Relaxed structures from a DFT study of interstitial H in amorphous Ga-Zn oxide (Ga:Zn = 2:1)

They can include metastable forms and reference structures, such as a clean host or a free molecule. Learned potentials proposed many of the starting structures, and made any amorphous part.

A periodic cell (Ga48HO96Zn24, charge +1), relaxed in r2SCAN:
169
Lattice="12.6909 0 0 0 12.6909 0 0 0 12.6909" pbc="T T T"
O 5.996 4.742 0.002
Ga 10.467 2.011 0.133
Ga 10.402 11.538 0.103
O 11.629 0.453 0.255
O 3.938 2.262 0.278
O 3.258 6.119 0.253
O 5.447 9.294 0.271
O 8.28 9.906 0.308
Ga 7.736 0.691 0.498
Ga 5.58 3.012 0.472
Zn 0.974 10.386 0.553
Ga 7.476 5.536 0.72
O 7.32 7.337 0.663
Ga 8.939 8.216 0.683
O 1.171 4.184 0.837
Ga 2.279 2.714 0.876
O 2.596 9.136 0.952
O 3.692 11.988 0.985
O 8.923 1.915 1.132
Ga 4.117 10.22 1.09
O 12.352 8.939 1.335
O 11.357 2.703 1.632
O 11.55 5.827 1.556
O 1.527 1.318 1.846
O 10.117 10.819 1.785
O 7.168 12.22 1.824
Ga 12.347 4.188 1.885
Ga 0.205 7.218 1.857
Ga 3.26 5.698 2.018
Zn 5.905 8.173 1.957
Ga 8.211 10.659 2.132
O 0.618 11.526 2.223
O 6.077 3.03 2.34
Ga 2.761 0.043 2.424
Ga 12.507 0.547 2.378
O 3.26 3.887 2.438
O 9.659 8.123 2.366
O 7.981 5.389 2.478
O 1.818 6.71 2.637
Ga 11.114 9.251 2.683
O 4.669 6.765 2.761
Zn 9.761 2.061 2.889
Zn 2.915 8.351 2.892
O 7.122 9.341 2.931
O 4.381 9.675 2.868
O 10.746 0.443 3.045
O 4.239 1.023 3.114
Zn 5.879 12.617 3.129
Ga 4.473 2.862 3.318
Ga 7.317 3.965 3.37
Zn 9.023 6.718 3.608
O 12.681 4.22 3.651
O 12.019 7.607 3.663
Ga 0.909 10.803 4.013
O 8.648 11.037 4.022
O 2.555 11.787 3.968
O 8.567 2.854 4.124
O 11.582 10.381 4.134
O 0.351 1.03 4.196
O 1.643 9.098 4.184
Ga 10.311 11.787 4.192
Zn 11.76 5.765 4.535
Zn 5.213 6.154 4.48
Zn 3.997 10.595 4.543
Ga 12.663 2.729 4.672
O 9.944 5.379 4.66
Ga 7.755 9.516 4.659
O 6.51 4.691 4.855
O 5.457 12.077 4.945
O 4.722 2.69 5.118
Ga 0.562 7.928 5.078
O 8.493 7.905 5.108
Zn 4.177 0.859 5.338
Ga 9.474 3.826 5.448
O 10.973 2.69 5.49
O 3.561 5.401 5.475
O 0.645 6.175 5.625
Zn 1.315 0.347 5.763
O 1.207 3.162 5.936
Ga 1.89 4.888 5.947
O 0.783 11.148 5.902
O 10.406 12.41 5.959
O 6.651 9.836 6.137
Ga 6.037 3.445 6.176
O 5.474 7.114 6.176
O 3.739 9.727 6.223
Zn 11.739 10.328 6.414
O 2.958 0.452 6.626
Ga 6.15 11.584 6.609
H 7.682 0.583 6.726
Ga 10.929 1.326 6.704
O 0.053 8.661 6.72
Ga 5.212 8.811 6.734
O 9.745 9.839 6.693
Ga 9.209 8.086 6.797
O 7.837 12.296 6.807
O 6.897 2.052 6.951
O 8.829 3.943 7.142
Ga 4.363 5.914 7.065
Zn 2.035 10.19 7.135
O 10.588 6.905 7.207
O 0.002 1.128 7.267
Ga 9.477 11.531 7.445
O 5.462 4.52 7.614
O 2.059 4.547 7.785
Ga 1.008 2.906 7.858
Zn 9.299 5.574 7.949
Ga 12.014 7.71 8.133
O 5.11 11.765 8.064
O 9.804 1.457 8.16
O 8.187 7.315 8.216
O 11.479 11.322 8.166
Ga 8.13 2.35 8.28
O 3.395 6.803 8.319
Zn 3.211 0.456 8.502
O 12.094 3.461 8.637
O 5.384 8.696 8.609
Ga 0.104 12.535 8.621
O 2.043 9.185 8.782
O 1.712 11.75 8.878
O 2.079 1.968 8.983
Ga 2.002 5.853 9.06
O 0.292 6.504 9.11
O 9.052 11.177 9.218
Ga 6.71 7.599 9.303
Ga 5.918 4.389 9.415
Ga 3.64 8.482 9.362
O 7.417 1.049 9.573
Zn 11.083 2.124 9.576
O 7.674 3.714 9.61
Zn 11.8 5.043 9.631
O 11.115 8.502 9.602
Zn 10.789 10.45 9.773
Ga 5.033 11.392 9.84
O 9.844 5.558 9.853
O 5.94 6.097 10.075
O 12.108 0.597 10.159
Zn 9.449 7.612 10.159
O 4.253 0.347 10.337
O 4.801 3.282 10.316
Ga 1.932 10.486 10.269
Ga 8.089 12.231 10.311
Zn 2.829 2.967 10.408
O 3.808 10.194 10.449
Zn 5.787 1.604 10.453
O 2.1 4.823 10.61
O 7.645 8.416 10.66
Ga 9.01 4.171 10.799
O 3.488 7.472 10.874
O 6.589 11.195 10.852
O 10.073 2.681 11.155
O 1.152 9.241 11.434
O 11.938 4.896 11.59
Zn 4.678 6.028 11.638
O 11.252 10.492 11.625
Ga 0.432 0.561 11.67
Zn 11.995 8.621 11.66
Ga 6.856 9.617 11.839
O 1.561 11.803 11.8
O 1.686 1.914 11.861
Zn 3.293 0.395 12.046
Ga 1.047 5.259 12.026
O 8.928 12.488 12.016
O 10.227 7.568 12.15
Ga 2.359 7.897 12.249
O 6.498 1.664 12.318
O 9.021 4.971 12.48
Ga 10.717 5.826 12.577
O 0.723 6.982 12.609

A periodic cell (Ga48HO96Zn24, charge +1), relaxed in HSE06:
169
Lattice="12.6909 0 0 0 12.6909 0 0 0 12.6909" pbc="T T T"
O 6.005 4.738 0.015
Ga 10.47 2.01 0.126
Ga 10.398 11.548 0.093
O 11.617 0.453 0.233
O 3.254 6.111 0.25
O 3.939 2.276 0.281
O 5.454 9.308 0.27
O 8.277 9.902 0.313
Ga 7.736 0.685 0.493
Ga 5.58 3.014 0.486
Zn 0.987 10.383 0.555
Ga 7.481 5.535 0.726
O 7.327 7.333 0.674
Ga 8.937 8.218 0.69
O 1.17 4.164 0.828
Ga 2.277 2.7 0.874
O 2.602 9.135 0.945
O 3.681 11.98 0.984
O 8.931 1.894 1.122
Ga 4.118 10.217 1.088
O 12.353 8.941 1.33
O 11.344 2.718 1.613
O 11.564 5.823 1.551
O 10.114 10.828 1.773
O 7.179 12.226 1.83
O 1.533 1.308 1.854
Ga 12.351 4.182 1.877
Ga 0.206 7.223 1.851
Ga 3.26 5.699 2.014
Zn 5.907 8.184 1.958
Ga 8.216 10.664 2.13
O 0.618 11.517 2.238
Ga 2.78 0.045 2.428
Ga 12.533 0.53 2.417
O 6.074 3.035 2.35
O 3.266 3.894 2.444
O 9.665 8.133 2.367
O 7.978 5.386 2.481
O 1.817 6.709 2.621
Ga 11.117 9.261 2.673
O 4.658 6.769 2.766
Zn 9.769 2.058 2.873
Zn 2.916 8.347 2.891
O 7.13 9.351 2.932
O 4.383 9.673 2.86
O 10.771 0.448 3.061
O 4.25 1.026 3.112
Zn 5.898 12.634 3.142
Ga 4.47 2.864 3.322
Ga 7.318 3.966 3.375
O 12.674 4.2 3.642
Zn 9.028 6.718 3.613
O 12.026 7.61 3.652
Ga 0.924 10.795 4.018
O 8.661 11.034 4.019
O 2.563 11.782 3.961
O 8.581 2.866 4.112
O 11.584 10.382 4.127
O 0.373 1.041 4.209
O 1.643 9.089 4.189
Ga 10.318 11.784 4.192
Zn 11.771 5.763 4.5
Zn 5.191 6.144 4.489
Zn 4.012 10.598 4.535
Ga 12.662 2.731 4.685
O 9.955 5.378 4.66
Ga 7.765 9.518 4.653
O 6.495 4.68 4.85
O 5.464 12.081 4.95
O 4.718 2.687 5.119
Ga 0.552 7.928 5.075
O 8.491 7.909 5.111
Zn 4.187 0.859 5.352
Ga 9.483 3.827 5.444
O 10.973 2.682 5.492
O 3.554 5.393 5.499
O 0.648 6.176 5.605
Zn 1.312 0.34 5.785
O 1.193 3.173 5.949
O 0.791 11.138 5.899
Ga 1.88 4.894 5.957
O 10.404 12.408 5.959
O 6.653 9.833 6.124
Ga 6.028 3.446 6.178
O 5.453 7.113 6.179
O 3.757 9.725 6.213
Zn 11.741 10.326 6.42
O 2.963 0.444 6.633
Ga 6.16 11.575 6.606
H 7.672 0.589 6.726
Ga 10.926 1.321 6.705
O 0.029 8.648 6.713
Ga 5.221 8.809 6.736
O 9.736 9.837 6.696
Ga 9.197 8.087 6.8
O 7.835 12.307 6.796
O 6.906 2.061 6.94
O 8.833 3.945 7.131
Ga 4.359 5.914 7.078
Zn 2.066 10.198 7.129
O 10.567 6.908 7.215
O 12.685 1.123 7.274
Ga 9.468 11.527 7.432
O 5.461 4.521 7.616
O 2.038 4.557 7.788
Ga 0.996 2.916 7.866
Zn 9.278 5.576 7.952
Ga 11.993 7.706 8.128
O 5.133 11.742 8.062
O 9.802 1.469 8.154
O 8.169 7.317 8.21
O 11.473 11.322 8.164
Ga 8.129 2.355 8.273
O 3.394 6.791 8.339
Zn 3.187 0.465 8.514
O 12.09 3.461 8.648
O 5.381 8.68 8.606
Ga 0.094 12.528 8.623
O 2.062 9.192 8.773
O 1.7 11.751 8.89
O 2.08 1.991 8.98
Ga 1.986 5.857 9.06
O 0.281 6.507 9.096
O 9.044 11.197 9.204
Ga 6.708 7.598 9.309
Ga 5.925 4.389 9.413
Ga 3.644 8.479 9.368
O 7.415 1.06 9.575
Zn 11.077 2.119 9.576
O 7.68 3.719 9.605
Zn 11.798 5.046 9.639
O 11.102 8.5 9.598
Zn 10.765 10.442 9.761
Ga 5.034 11.391 9.833
O 9.837 5.556 9.854
O 5.944 6.093 10.072
O 12.119 0.603 10.155
Zn 9.447 7.601 10.172
O 4.256 0.341 10.333
O 4.806 3.286 10.306
Ga 1.937 10.478 10.265
Ga 8.08 12.237 10.301
Zn 2.831 2.983 10.407
O 3.809 10.198 10.441
Zn 5.785 1.607 10.467
O 2.086 4.833 10.61
O 7.64 8.414 10.664
Ga 9.011 4.173 10.801
O 6.591 11.19 10.84
O 3.504 7.487 10.889
O 10.076 2.691 11.157
O 1.155 9.233 11.425
O 11.94 4.91 11.596
Zn 4.682 6.029 11.642
O 11.232 10.496 11.614
Ga 0.428 0.549 11.67
Zn 11.989 8.639 11.657
Ga 6.861 9.623 11.839
O 1.549 11.79 11.799
O 1.698 1.886 11.866
Zn 3.283 0.386 12.04
Ga 1.048 5.261 12.035
O 8.913 12.479 12.008
O 10.223 7.565 12.162
Ga 2.358 7.896 12.248
O 6.493 1.664 12.335
O 9.021 4.977 12.477
Ga 10.717 5.827 12.583
O 0.73 6.983 12.611

A periodic cell (Ga48HO96Zn24, charge -1), relaxed in r2SCAN:
169
Lattice="12.6909 0 0 0 12.6909 0 0 0 12.6909" pbc="T T T"
Ga 10.463 2.029 0.09
Ga 10.464 11.563 0.143
O 11.632 0.48 0.208
O 3.925 2.316 0.169
O 3.291 6.193 0.233
O 5.382 9.259 0.28
O 8.235 9.885 0.278
Ga 5.565 3.04 0.434
Zn 0.951 10.421 0.497
Ga 7.72 0.755 0.57
Ga 7.473 5.532 0.614
O 7.298 7.34 0.585
Ga 8.93 8.21 0.654
Ga 2.288 2.748 0.834
O 1.185 4.232 0.804
O 3.664 12.004 0.929
O 2.582 9.15 0.961
O 8.923 1.997 1.112
Ga 4.094 10.245 1.126
O 12.338 8.909 1.279
O 11.56 5.816 1.502
O 11.373 2.715 1.582
O 1.553 1.343 1.803
Ga 0.211 7.211 1.819
O 10.091 10.791 1.775
Ga 12.363 4.189 1.865
Zn 5.889 8.14 1.906
O 7.17 12.267 1.881
Ga 3.25 5.722 1.982
Ga 8.184 10.665 2.095
O 0.583 11.52 2.17
O 6.095 3.11 2.26
O 8.063 5.387 2.342
O 9.652 8.099 2.326
Ga 2.845 0.133 2.397
Ga 12.551 0.559 2.365
O 3.298 3.912 2.401
O 1.814 6.722 2.604
Ga 11.116 9.213 2.638
O 4.622 6.835 2.74
O 4.317 1.118 2.949
Zn 9.785 2.052 2.859
Zn 2.921 8.39 2.923
O 7.112 9.308 2.856
O 4.34 9.791 2.919
O 10.761 0.428 2.965
Zn 5.912 0.056 3.214
Ga 4.523 2.903 3.323
Ga 7.327 4.03 3.29
Zn 9.039 6.67 3.549
O 0.004 4.184 3.629
O 12.012 7.585 3.613
O 2.521 11.882 3.926
O 8.532 2.85 4.034
Ga 0.885 10.826 3.984
O 8.654 10.991 3.989
O 11.608 10.328 4.051
Ga 10.344 11.734 4.109
O 0.393 1.038 4.161
O 1.606 9.117 4.162
Zn 5.198 6.181 4.438
O 10.023 5.329 4.531
Zn 11.827 5.757 4.507
Ga 7.739 9.468 4.581
Zn 4.015 10.813 4.582
Ga 12.622 2.698 4.678
O 6.674 4.951 4.738
O 5.129 2.913 5.018
O 8.515 7.879 5.046
O 5.477 12.285 5.015
Ga 0.478 8.004 5.071
Ga 9.498 3.801 5.333
O 3.545 5.396 5.445
O 10.915 2.592 5.455
Zn 1.621 0.355 5.604
O 0.659 6.238 5.614
O 10.62 12.21 5.844
O 1.147 3.213 5.916
O 6.542 9.889 5.934
O 0.828 11.236 5.854
Zn 4.809 1.314 5.986
Ga 1.872 4.917 5.95
O 5.387 7.204 6.096
Ga 6.506 3.72 6.211
O 3.671 9.845 6.202
Zn 11.633 10.563 6.529
O 3.137 0.819 6.592
Ga 10.909 1.11 6.623
Ga 6.239 11.644 6.574
O 8.397 4.082 6.75
Ga 9.213 7.913 6.747
O 12.562 8.727 6.658
Ga 5.132 8.896 6.664
O 9.74 9.665 6.911
O 6.544 1.987 6.982
Ga 4.364 5.949 7.016
O 7.923 12.208 7.043
Zn 1.941 10.246 7.139
O 12.688 1.135 7.221
O 10.55 6.734 7.222
O 5.574 4.665 7.559
Ga 0.931 2.889 7.816
O 2.032 4.522 7.778
Ga 7.92 1.211 7.912
Zn 9.071 5.411 7.928
Ga 8.594 10.672 7.92
O 9.738 1.561 7.97
O 5.144 11.798 8.02
O 8.099 7.2 8.136
Ga 11.93 7.726 8.086
O 3.325 6.818 8.236
O 12.014 11.116 8.343
H 7.355 9.868 8.375
Zn 3.288 0.549 8.476
O 5.308 8.677 8.528
O 12.022 3.466 8.584
Ga 0.297 12.624 8.611
O 1.98 9.204 8.754
O 1.931 11.823 8.827
O 1.967 1.942 8.986
Ga 1.958 5.863 9.017
O 0.249 6.513 9.044
Ga 6.658 7.604 9.22
Ga 3.583 8.488 9.297
Zn 10.961 2.091 9.446
Ga 5.926 4.404 9.375
Zn 11.724 5.062 9.537
O 9.336 11.313 9.482
O 7.359 0.802 9.63
O 11.073 8.467 9.612
O 7.549 3.645 9.695
O 9.763 5.485 9.763
Zn 11.059 10.492 9.816
Ga 5.056 11.411 9.798
O 5.849 6.135 10.016
O 12.121 0.658 10.09
Zn 9.424 7.549 10.123
O 4.735 3.287 10.191
Ga 1.951 10.526 10.218
O 4.312 0.375 10.316
Zn 5.832 1.697 10.42
Zn 2.786 2.982 10.354
O 3.825 10.196 10.386
Ga 8.111 12.098 10.526
O 2.091 4.851 10.581
O 7.61 8.353 10.615
Ga 8.932 4.088 10.734
O 3.417 7.48 10.806
O 6.564 11.095 10.884
O 10.062 2.644 11.106
O 1.171 9.289 11.421
O 11.905 4.912 11.515
Ga 0.417 0.62 11.611
Zn 4.636 6.045 11.564
Zn 12.012 8.582 11.666
O 11.341 10.484 11.72
O 1.561 11.864 11.717
O 1.653 1.975 11.833
Ga 6.801 9.498 11.84
Zn 3.293 0.412 11.985
Ga 0.994 5.266 11.962
O 10.198 7.539 12.122
Ga 2.366 7.929 12.233
O 8.927 12.489 12.16
O 6.503 1.679 12.307
O 9.011 4.94 12.404
Ga 10.683 5.793 12.542
O 5.97 4.762 12.618
O 0.722 6.996 12.552

A periodic cell (Ga48HO96Zn24, charge -1), relaxed in HSE06:
169
Lattice="12.6909 0 0 0 12.6909 0 0 0 12.6909" pbc="T T T"
Ga 10.463 2.027 0.076
Ga 10.458 11.57 0.129
O 11.618 0.481 0.18
O 3.928 2.335 0.177
O 3.289 6.186 0.234
O 5.391 9.274 0.283
O 8.233 9.882 0.283
Ga 5.568 3.046 0.444
Zn 0.968 10.419 0.495
Ga 7.719 0.746 0.561
Ga 7.48 5.534 0.623
O 7.305 7.337 0.597
Ga 8.928 8.213 0.662
Ga 2.289 2.736 0.835
O 1.182 4.209 0.791
O 3.652 11.999 0.929
O 2.59 9.151 0.956
O 8.93 1.973 1.097
Ga 4.096 10.246 1.123
O 12.341 8.91 1.272
O 11.577 5.813 1.497
O 11.353 2.736 1.555
O 1.558 1.339 1.817
Ga 0.216 7.215 1.813
O 10.091 10.802 1.762
Ga 12.366 4.181 1.855
Zn 5.892 8.153 1.91
O 7.181 12.272 1.885
Ga 3.255 5.726 1.981
Ga 8.191 10.671 2.094
O 0.598 11.514 2.184
O 6.092 3.119 2.266
O 8.059 5.387 2.349
O 9.659 8.109 2.327
Ga 2.859 0.132 2.402
Ga 12.581 0.541 2.406
O 3.301 3.921 2.41
O 1.816 6.723 2.592
Ga 11.121 9.221 2.626
O 4.618 6.839 2.747
Zn 9.797 2.055 2.834
O 4.326 1.12 2.944
Zn 2.924 8.389 2.923
O 7.121 9.32 2.858
O 4.343 9.793 2.91
O 10.79 0.435 2.974
Zn 5.931 0.075 3.223
Ga 4.522 2.905 3.323
Ga 7.328 4.03 3.294
O 12.683 4.162 3.617
Zn 9.044 6.673 3.556
O 12.02 7.59 3.601
O 2.531 11.88 3.926
O 8.548 2.86 4.016
O 11.617 10.331 4.035
Ga 0.9 10.814 3.993
O 8.671 10.989 3.983
Ga 10.356 11.733 4.104
O 0.413 1.048 4.178
O 1.61 9.107 4.171
Zn 5.179 6.171 4.45
O 10.03 5.331 4.538
Zn 11.836 5.753 4.469
Ga 7.75 9.474 4.577
Zn 4.03 10.813 4.578
Ga 12.619 2.699 4.692
O 6.661 4.94 4.735
O 5.126 2.911 5.015
O 8.511 7.885 5.047
O 5.489 12.284 5.017
Ga 0.471 8 5.069
Ga 9.499 3.802 5.326
O 10.912 2.589 5.456
O 3.538 5.389 5.469
Zn 1.637 0.346 5.609
O 0.66 6.235 5.593
O 10.631 12.21 5.835
O 1.133 3.223 5.927
O 6.546 9.885 5.926
O 0.84 11.228 5.854
Zn 4.814 1.314 5.987
Ga 1.862 4.921 5.959
O 5.365 7.201 6.102
Ga 6.503 3.721 6.213
O 3.693 9.846 6.199
Zn 11.637 10.559 6.532
O 3.145 0.819 6.603
Ga 10.905 1.106 6.62
O 12.542 8.713 6.65
Ga 6.24 11.633 6.573
O 8.396 4.086 6.736
Ga 5.145 8.892 6.668
Ga 9.196 7.915 6.751
O 9.728 9.661 6.912
O 6.551 1.99 6.975
Ga 4.36 5.947 7.031
O 7.918 12.206 7.038
Zn 1.974 10.252 7.139
O 12.675 1.136 7.232
O 10.527 6.739 7.23
O 5.573 4.664 7.563
Ga 0.914 2.894 7.823
O 2.009 4.529 7.78
Ga 7.915 1.205 7.906
Zn 9.055 5.417 7.928
Ga 8.585 10.672 7.91
O 9.731 1.551 7.96
O 5.158 11.784 8.019
O 8.076 7.2 8.125
Ga 11.908 7.723 8.081
O 3.326 6.803 8.262
O 12.001 11.113 8.345
H 7.336 9.869 8.361
Zn 3.262 0.56 8.489
O 5.306 8.663 8.528
O 12.012 3.469 8.589
Ga 0.28 12.614 8.609
O 1.999 9.207 8.751
O 1.915 11.824 8.836
O 1.966 1.966 8.987
Ga 1.939 5.864 9.013
O 0.237 6.516 9.029
Ga 6.657 7.602 9.226
Ga 3.59 8.483 9.307
Zn 10.953 2.087 9.439
Ga 5.93 4.405 9.376
Zn 11.716 5.066 9.542
O 9.315 11.304 9.474
O 7.356 0.806 9.624
O 11.062 8.462 9.608
O 7.552 3.663 9.704
O 9.755 5.49 9.767
Zn 11.031 10.477 9.806
Ga 5.054 11.412 9.793
O 5.851 6.132 10.015
O 12.13 0.668 10.083
Zn 9.424 7.544 10.141
O 4.74 3.289 10.186
Ga 1.955 10.518 10.215
O 4.311 0.37 10.316
Zn 5.827 1.694 10.434
Zn 2.789 3.001 10.351
O 3.825 10.202 10.378
Ga 8.1 12.098 10.514
O 2.077 4.864 10.58
O 7.603 8.35 10.62
Ga 8.933 4.097 10.74
O 3.446 7.5 10.829
O 6.562 11.091 10.873
O 10.063 2.657 11.102
O 1.177 9.279 11.415
O 11.906 4.929 11.519
Ga 0.412 0.606 11.607
Zn 4.645 6.05 11.571
Zn 12.012 8.596 11.677
O 11.328 10.487 11.711
O 1.546 11.848 11.714
O 1.673 1.936 11.841
Ga 6.806 9.506 11.84
Zn 3.278 0.41 11.981
Ga 0.994 5.27 11.97
O 10.196 7.537 12.136
O 8.911 12.477 12.148
Ga 2.369 7.927 12.235
O 6.497 1.68 12.321
O 9.015 4.948 12.409
Ga 10.685 5.795 12.549
O 5.983 4.761 12.63
O 0.731 6.996 12.556

A periodic cell (Ga48HO96Zn24, charge +1), relaxed in r2SCAN:
169
Lattice="12.6909 0 0 0 12.6909 0 0 0 12.6909" pbc="T T T"
Ga 10.449 2.01 0.09
Ga 10.413 11.542 0.116
O 11.589 0.446 0.212
O 3.89 2.342 0.159
O 3.288 6.175 0.271
O 5.389 9.265 0.334
O 8.26 9.882 0.31
Ga 7.698 0.683 0.498
Ga 5.546 3.023 0.472
Ga 7.459 5.539 0.608
O 7.312 7.355 0.593
Zn 1.028 10.417 0.569
Ga 8.958 8.207 0.681
O 1.154 4.208 0.814
Ga 2.264 2.739 0.883
O 2.609 9.144 1.002
O 3.614 12.002 0.953
O 8.905 1.898 1.087
Ga 4.113 10.26 1.179
O 12.343 8.93 1.312
O 11.54 5.821 1.524
O 11.316 2.731 1.583
Ga 0.212 7.206 1.849
O 10.1 10.827 1.802
O 1.538 1.351 1.889
Ga 12.331 4.184 1.875
Zn 5.915 8.132 1.936
O 7.157 12.239 1.857
Ga 3.237 5.717 2.023
Ga 8.183 10.663 2.118
O 0.627 11.507 2.244
O 6.066 3.091 2.293
O 8.039 5.394 2.34
Ga 2.84 0.125 2.449
O 3.28 3.903 2.435
O 9.665 8.127 2.363
Ga 12.566 0.532 2.451
O 1.815 6.733 2.657
Ga 11.131 9.235 2.686
Zn 9.755 2.054 2.828
O 4.607 6.867 2.765
O 7.118 9.312 2.902
O 10.782 0.461 3.046
O 4.321 1.103 2.977
Zn 2.971 8.385 2.959
O 4.345 9.846 2.978
Zn 5.933 0.074 3.207
Ga 7.316 4.028 3.28
Ga 4.501 2.893 3.368
Zn 9.028 6.674 3.549
O 0.023 4.18 3.631
O 12.038 7.61 3.639
O 8.517 2.843 4.027
Ga 0.951 10.822 4.038
O 8.638 11.021 4.024
O 2.543 11.916 4.019
O 11.611 10.37 4.125
Ga 10.32 11.76 4.14
O 1.682 9.119 4.245
O 0.381 1.002 4.26
O 10.014 5.322 4.494
Zn 11.812 5.75 4.515
Zn 5.204 6.21 4.454
Ga 7.802 9.443 4.607
Zn 4.061 10.856 4.639
Ga 12.658 2.707 4.679
O 6.632 4.921 4.734
O 5.562 12.296 5.047
O 5.034 2.885 5.09
O 8.491 7.829 5.067
Ga 0.567 7.927 5.065
Ga 9.466 3.822 5.311
O 10.938 2.672 5.464
O 3.555 5.426 5.46
O 0.661 6.172 5.618
Zn 1.636 0.366 5.69
O 1.208 3.152 5.929
Ga 1.903 4.876 5.947
O 0.842 11.21 5.923
O 10.49 12.294 5.926
Zn 4.769 1.282 6.068
O 5.368 7.251 6.11
O 6.716 9.858 6.086
Ga 6.439 3.731 6.209
O 3.822 10.003 6.343
Zn 11.763 10.36 6.361
Ga 6.506 11.646 6.471
Ga 10.932 1.245 6.621
O 3.194 0.571 6.744
O 12.653 8.641 6.674
Ga 5.218 8.928 6.734
O 9.733 9.753 6.665
O 8.385 4.036 6.764
Ga 9.184 8.006 6.772
Ga 4.361 5.985 7.031
O 8.035 12.439 7.008
O 6.465 2.046 7.066
O 12.684 1.127 7.24
O 10.507 6.763 7.163
Zn 2.026 10.229 7.16
Ga 9.525 11.402 7.484
O 5.584 4.716 7.569
Ga 0.92 2.915 7.845
O 2.041 4.515 7.783
Zn 9.06 5.46 7.862
Ga 7.934 1.462 7.962
O 9.778 1.52 8.051
O 8.087 7.269 8.145
Ga 11.921 7.645 8.057
O 11.449 11.274 8.17
O 5.616 11.808 8.188
O 3.335 6.811 8.288
Zn 3.049 0.55 8.632
O 11.992 3.481 8.559
O 5.341 8.721 8.604
Ga 0.046 12.54 8.585
H 6.227 12.501 8.568
O 1.973 9.178 8.768
O 1.661 11.754 8.861
Ga 1.947 5.842 9.027
O 0.235 6.472 9.042
O 1.902 2.007 9.077
Ga 6.655 7.579 9.275
Ga 3.577 8.459 9.329
O 9.063 11.053 9.279
Ga 5.93 4.372 9.366
O 7.235 0.715 9.547
Zn 11.004 2.138 9.513
O 11.028 8.428 9.516
Zn 11.684 5.058 9.558
O 7.54 3.526 9.663
O 9.714 5.469 9.725
Zn 10.817 10.343 9.794
Ga 4.986 11.354 9.954
O 12.033 0.598 10.115
O 5.896 6.087 10.057
Zn 9.412 7.529 10.124
O 4.719 3.275 10.182
O 4.232 0.334 10.302
Ga 1.851 10.471 10.259
Zn 2.779 3.014 10.435
O 3.728 10.181 10.401
Ga 8.061 11.998 10.416
Zn 5.787 1.695 10.459
O 2.085 4.871 10.613
O 7.619 8.366 10.632
Ga 8.899 4.08 10.713
O 3.478 7.495 10.869
O 6.519 11.065 10.951
O 10.042 2.654 11.118
O 11.888 4.917 11.521
O 1.148 9.238 11.473
Ga 0.368 0.57 11.623
Zn 4.639 6.013 11.595
O 11.229 10.448 11.651
O 1.51 11.814 11.749
Zn 12.001 8.607 11.833
O 1.628 1.902 11.883
Ga 6.817 9.457 11.9
Zn 3.219 0.424 12.028
Ga 0.974 5.266 11.989
O 8.885 12.437 12.041
O 10.213 7.537 12.134
O 6.452 1.649 12.313
Ga 2.39 7.898 12.288
O 8.984 4.948 12.379
O 5.963 4.739 12.635
Ga 10.665 5.778 12.56
O 0.73 6.983 12.617
